Relaxed surfaces of Ca2Ni3O8 (C2/m)

Miller indices refer to the conventional cell with roughly a = 10.9 Å, b = 5.8 Å, c = 4.9 Å, beta = 109.5°. A slab's termination, or an adsorbate's site, needn't be the most stable one. Unless it was free, the lattice is the bulk crystal's, which may come from another functional.

A (100) slab with Ni6 beyond the crystal's formula (Ca8Ni18O32, net moment 2.4 μB), relaxed in r2SCAN:
58
Lattice="5.7301 0 0 0 9.7513 0 0 0 25.2963" pbc="T T F"
O 2.517 1.241 7.905
O 3.214 6.117 7.905
Ni 1.818 2.935 8.033
Ni 3.913 7.811 8.034
Ni 0.974 0.193 8.071
Ni 4.288 1.585 8.054
Ni 4.758 5.068 8.07
Ni 1.443 6.46 8.055
O 0.301 1.901 8.324
O 3.737 3.42 8.287
O 5.43 6.777 8.324
O 1.994 8.296 8.287
O 0.892 4.58 8.362
O 4.839 9.456 8.362
Ca 2.748 4.874 9.962
Ca 2.983 9.75 9.962
Ca 5.659 3.059 10.376
Ca 0.072 7.935 10.375
O 5.713 1.185 11.552
O 1.531 3.949 11.647
O 4.11 3.974 11.628
O 0.017 6.061 11.553
O 1.621 8.849 11.629
O 4.199 8.824 11.647
O 2.85 1.485 11.662
O 2.88 6.36 11.662
Ni 1.399 0.643 12.639
Ni 2.833 3.074 12.648
Ni 4.332 5.518 12.639
Ni 2.897 7.95 12.648
Ni 4.332 0.63 12.657
Ni 1.399 5.506 12.657
O 1.531 2.2 13.649
O 2.85 4.664 13.634
O 4.199 7.076 13.649
O 2.88 9.539 13.634
O 0.017 0.088 13.744
O 4.109 2.175 13.668
O 5.713 4.964 13.744
O 1.621 7.051 13.668
Ca 5.659 3.089 14.921
Ca 0.071 7.965 14.921
Ca 2.747 1.274 15.334
Ca 2.982 6.15 15.334
O 0.891 1.568 16.934
O 4.838 6.444 16.934
O 3.736 2.728 17.009
O 0.3 4.247 16.972
O 1.993 7.604 17.009
O 5.429 9.123 16.972
Ni 4.756 1.08 17.226
Ni 4.287 4.564 17.242
Ni 0.972 5.956 17.226
Ni 1.442 9.439 17.242
Ni 1.817 3.213 17.263
Ni 3.912 8.089 17.263
O 3.213 0.032 17.391
O 2.516 4.907 17.392

A (100) slab with Ni3O2 beyond the crystal's formula (Ca10Ni18O42, net moment 8 μB), relaxed in r2SCAN:
70
Lattice="7.5237 0 0 1.2045 7.4267 0 0 0 29.8805" pbc="T T F"
O 1.497 7.083 8.625
O 4.29 0.777 8.671
Ca 6.41 1.309 8.696
O 7.275 3.316 8.671
O 1.988 1.871 8.854
O 6.564 5.764 8.854
Ni 3.606 2.123 9.708
Ni 6.055 4.207 9.708
Ni 1.537 0.291 9.794
Ni 8.195 5.956 9.794
Ni 1.083 3.128 9.867
Ni 5.467 6.858 9.867
O 5.298 2.616 10.348
O 3.097 0.505 10.833
O 0.541 1.687 10.815
O 2.673 3.276 10.787
O 7.734 4.45 10.833
O 5.067 5.313 10.787
O 2.118 6.353 10.786
O 6.976 7.162 10.815
Ca 6.247 1.5 12.138
Ca 3.248 5.025 12.104
Ca 2.164 1.789 12.619
Ca 6.616 5.577 12.619
O 3.406 0.427 13.91
O 0.375 1.519 13.928
O 2.812 3.541 13.912
O 7.761 4.133 13.91
O 4.782 5.218 13.912
O 7.169 7.3 13.928
O 5.393 2.504 13.992
O 2.251 6.197 13.96
Ni 0 0 14.94
Ni 4.364 3.713 14.94
Ni 1.684 4.621 14.926
Ni 3.897 6.504 14.926
Ni 4.832 0.923 14.955
Ni 7.044 2.805 14.955
O 6.477 1.23 15.921
O 3.335 4.923 15.888
O 1.559 0.127 15.953
O 3.946 2.209 15.968
O 0.967 3.294 15.97
O 5.916 3.885 15.968
O 8.353 5.908 15.953
O 5.322 6.999 15.97
Ca 2.113 1.85 17.262
Ca 6.564 5.637 17.262
Ca 2.481 5.927 17.742
Ca 5.48 2.402 17.777
O 0.994 2.976 19.048
O 5.631 6.922 19.048
O 1.752 0.264 19.066
O 6.61 1.074 19.095
O 3.661 2.114 19.094
O 6.056 4.151 19.094
O 8.187 5.739 19.066
O 3.43 4.811 19.533
Ni 3.262 0.569 20.013
Ni 7.645 4.298 20.013
Ni 0.534 1.471 20.087
Ni 7.191 7.135 20.087
Ni 2.673 3.22 20.172
Ni 5.122 5.304 20.172
O 2.165 1.663 21.027
O 6.74 5.556 21.027
O 1.453 4.11 21.209
Ca 2.318 6.118 21.184
O 4.438 6.65 21.209
O 7.231 0.344 21.255

A (100) slab with Ni3O8 beyond the crystal's formula (Ca10Ni18O48), relaxed in r2SCAN:
76
Lattice="4.8756 0 0 0 11.4603 0 0 0 33.6388" pbc="T T F"
O 0.333 0 9.25
Ca 2.82 0 9.401
O 4.848 0 10.595
O 2.217 1.636 10.658
O 4.731 2.887 10.746
O 4.731 8.574 10.746
O 2.217 9.824 10.658
O 2.217 4.229 10.811
O 2.217 7.231 10.811
Ni 0.688 1.449 11.649
Ni 0.688 10.011 11.649
Ni 3.133 2.877 11.693
Ni 3.133 8.584 11.693
Ni 0.72 4.253 11.755
Ni 0.72 7.207 11.755
O 1.255 0 12.646
O 4.025 1.567 12.673
O 1.522 2.798 12.683
O 4.013 4.127 12.718
O 1.127 5.73 12.738
O 4.013 7.334 12.718
O 1.522 8.662 12.683
O 4.025 9.893 12.673
Ca 3.066 5.73 13.948
Ca 3.073 0 13.955
Ca 0.006 2.857 14.543
Ca 0.006 8.604 14.543
O 1.61 0 15.849
O 3.977 1.274 15.807
O 1.887 2.864 15.782
O 3.978 4.455 15.805
O 3.978 7.005 15.805
O 1.887 8.596 15.782
O 3.977 10.186 15.807
O 1.612 5.73 15.852
Ni 0 0 16.819
Ni 2.438 1.447 16.819
Ni 2.438 4.283 16.819
Ni 0 5.73 16.819
Ni 2.438 7.177 16.819
Ni 2.438 10.013 16.819
O 3.266 0 17.79
O 0.899 1.274 17.832
O 0.898 4.455 17.834
O 3.264 5.73 17.786
O 0.898 7.005 17.834
O 0.899 10.186 17.832
O 2.988 2.864 17.857
O 2.988 8.596 17.857
Ca 4.87 2.857 19.095
Ca 4.87 8.604 19.095
Ca 1.803 0 19.683
Ca 1.809 5.73 19.69
O 0.862 4.127 20.921
O 3.749 5.73 20.901
O 0.862 7.334 20.921
O 3.62 0 20.993
O 0.851 1.567 20.966
O 3.354 2.798 20.956
O 3.354 8.662 20.956
O 0.851 9.893 20.966
Ni 1.743 2.877 21.946
Ni 4.156 4.253 21.884
Ni 4.156 7.207 21.884
Ni 1.743 8.584 21.946
Ni 4.188 1.449 21.99
Ni 4.188 10.011 21.99
O 2.659 4.229 22.827
O 2.659 7.231 22.827
O 0.145 2.887 22.893
O 0.145 8.574 22.893
O 0.028 0 23.044
O 2.659 1.636 22.98
O 2.659 9.824 22.98
Ca 2.055 0 24.238
O 4.543 0 24.389

A (100) slab with Ni3O8 beyond the crystal's formula (Ca10Ni18O48, net moment 8 μB), relaxed in r2SCAN:
76
Lattice="4.8756 0 0 0 11.4603 0 0 0 33.6388" pbc="T T F"
O 0.337 0 9.234
Ca 2.83 0 9.391
O 4.839 0 10.584
O 2.212 1.625 10.658
O 4.727 2.862 10.747
O 4.727 8.598 10.747
O 2.212 9.836 10.658
O 2.184 4.149 10.775
O 2.184 7.311 10.775
Ni 0.688 1.435 11.657
Ni 3.126 2.835 11.712
Ni 0.69 4.237 11.717
Ni 0.69 7.224 11.717
Ni 3.126 8.625 11.712
Ni 0.688 10.025 11.657
O 1.251 0 12.646
O 4.027 1.558 12.677
O 1.551 2.711 12.731
O 3.995 4.14 12.689
O 1.132 5.73 12.693
O 3.995 7.32 12.689
O 1.551 8.749 12.731
O 4.027 9.902 12.677
Ca 3.051 0 13.968
Ca 3.043 5.73 13.957
Ca 0.012 2.858 14.536
Ca 0.012 8.602 14.536
O 3.977 1.275 15.804
O 1.885 2.868 15.786
O 3.977 4.456 15.8
O 3.977 7.004 15.8
O 1.885 8.593 15.786
O 3.977 10.185 15.804
O 1.608 0 15.853
O 1.608 5.73 15.852
Ni 0 0 16.819
Ni 2.438 1.449 16.819
Ni 2.438 4.283 16.819
Ni 0 5.73 16.819
Ni 2.438 7.177 16.819
Ni 2.438 10.011 16.819
O 3.268 0 17.786
O 0.898 1.275 17.835
O 0.899 4.456 17.839
O 3.267 5.73 17.786
O 0.899 7.004 17.839
O 0.898 10.185 17.835
O 2.991 2.868 17.853
O 2.991 8.593 17.853
Ca 4.864 2.858 19.103
Ca 4.864 8.602 19.103
Ca 1.824 0 19.671
Ca 1.833 5.73 19.682
O 3.324 2.711 20.908
O 0.88 4.14 20.95
O 3.743 5.73 20.946
O 0.88 7.32 20.95
O 3.324 8.749 20.908
O 3.625 0 20.993
O 0.849 1.558 20.961
O 0.849 9.902 20.961
Ni 1.75 2.835 21.927
Ni 4.185 4.237 21.922
Ni 4.185 7.224 21.922
Ni 1.75 8.625 21.927
Ni 4.188 1.435 21.982
Ni 4.188 10.025 21.982
O 0.149 2.862 22.892
O 2.691 4.149 22.864
O 2.691 7.311 22.864
O 0.149 8.598 22.892
O 2.663 1.625 22.98
O 2.663 9.836 22.98
O 0.036 0 23.055
Ca 2.045 0 24.248
O 4.539 0 24.405

A (100) slab with Ni3O6 beyond the crystal's formula (Ca10Ni18O46), relaxed in r2SCAN:
74
Lattice="4.8756 0 0 0 11.4603 0 0 0 33.6388" pbc="T T F"
O 0.308 0 9.19
Ca 2.791 0 9.418
O 4.839 0 10.547
O 2.191 1.732 10.599
O 0.164 5.73 10.627
O 2.191 9.728 10.599
O 4.675 2.913 10.718
O 4.675 8.547 10.718
Ni 0.668 1.484 11.596
Ni 0.668 9.976 11.596
Ni 3.105 2.814 11.727
Ni 0.536 4.361 11.695
Ni 0.536 7.099 11.695
Ni 3.105 8.646 11.727
O 1.285 0 12.557
O 1.46 2.889 12.596
O 1.46 8.571 12.596
O 4.036 1.524 12.668
O 1.208 5.73 12.683
O 4.036 9.937 12.668
O 3.896 4.079 12.765
O 3.896 7.382 12.765
Ca 3.025 0 13.973
Ca 3.033 5.73 14
Ca 0.025 2.855 14.519
Ca 0.025 8.605 14.519
O 3.977 1.276 15.8
O 1.887 2.862 15.782
O 3.982 4.449 15.805
O 3.982 7.011 15.805
O 1.887 8.598 15.782
O 3.977 10.185 15.8
O 1.604 0 15.852
O 1.607 5.73 15.858
Ni 0 0 16.819
Ni 2.438 1.449 16.819
Ni 2.438 4.278 16.819
Ni 0 5.73 16.819
Ni 2.438 7.182 16.819
Ni 2.438 10.011 16.819
O 3.272 0 17.787
O 0.899 1.276 17.839
O 0.894 4.449 17.834
O 3.269 5.73 17.781
O 0.894 7.011 17.834
O 0.899 10.185 17.839
O 2.988 2.862 17.857
O 2.988 8.598 17.857
Ca 4.851 2.855 19.12
Ca 4.851 8.605 19.12
Ca 1.843 5.73 19.638
Ca 1.851 0 19.666
O 0.98 4.079 20.873
O 0.98 7.382 20.873
O 0.84 1.524 20.971
O 3.416 2.889 21.043
O 3.668 5.73 20.956
O 3.416 8.571 21.043
O 0.84 9.937 20.971
O 3.59 0 21.081
Ni 1.771 2.814 21.912
Ni 4.339 4.361 21.944
Ni 4.339 7.099 21.944
Ni 1.771 8.646 21.912
Ni 4.208 1.484 22.043
Ni 4.208 9.976 22.043
O 0.201 2.913 22.921
O 0.201 8.547 22.921
O 2.685 1.732 23.04
O 4.712 5.73 23.012
O 2.685 9.728 23.04
O 0.037 0 23.092
Ca 2.085 0 24.22
O 4.568 0 24.449
